LaNi4Ge2 (I4/mcm)

The starting structure is a guess, made by putting other elements into another crystal's structure, and relaxing or resizing it with learned potentials.

How was it computed?
The geometry is from r2SCAN (our DFT code, 500 eV cutoff) under symmetry constraints. Single-point runs followed with the hybrid HSE06 (our DFT code). Values from PBEsol (our DFT code) follow a separate relaxation.

Computing times, on virtual CPUs of a shared AMD EPYC server
Method | k-points | One run
r2SCAN (our DFT code) | 7×7×7 | 94 s on 2 CPUs
r2SCAN (VASP) | 7×7×7 | not given
PBEsol (our DFT code) | 7×7×7 | 52 s on 2 CPUs
r2SCAN (our DFT code, second run) | 7×7×7 | 89 s on 1 CPU
HSE06 (our DFT code) | 7×7×7 | 4.3 min on 16 CPUs
One run is the wall time to compute the 14-atom cell from scratch, at fixed geometry with those k-points, plus any analysis of its bands, orbitals and charges, which differs between methods.

The properties listed below are for a state with no moment on Ni. HSE06 tends to make a metal's bands too wide and its moments too large, so a GGA is often nearer to measurement. The density of states is a broadened average over interpolated bands, and can be 20% or more from the value at the Fermi level itself.

What does the calculation predict?
Formation energy (eV/atom): r2SCAN gives −0.463, PBEsol gives −0.529
Volume per atom (Å³): r2SCAN gives 14.64, PBEsol gives 14.38
Bulk modulus (GPa): PBEsol gives 152
Density of states within 0.4 eV of E_F (states/eV per atom): r2SCAN gives 0.67, HSE06 gives 0.45, PBEsol gives 0.69
Shear modulus (GPa): PBEsol gives 40
Debye temperature from elasticity (K): PBEsol gives 298

It has no band gap in r2SCAN. It has none in HSE06 either.

What is known of its stability?
At 0 K, PBEsol finds no imaginary vibration at the zone centre.

Where are the atoms?
The crystal is tetragonal (I4/mcm). Its primitive cell in POSCAR format:
LaNi4Ge2
1.0
-3.7105 3.7105 3.7212
3.7105 -3.7105 3.7212
3.7105 3.7105 -3.7212
Ni Ge La
8 4 2
Direct
0.7993 0.2993 0.7783
0.2007 0.7007 0.2217
0.2993 0.521 0.5
0.7007 0.479 0.5
0.521 0.021 0.2217
0.479 0.979 0.7783
0.021 0.7993 0.5
0.979 0.2007 0.5
0.8426 0.3426 0.1852
0.1574 0.6574 0.8148
0.3426 0.1574 0.5
0.6574 0.8426 0.5
0.25 0.25 0
0.75 0.75 0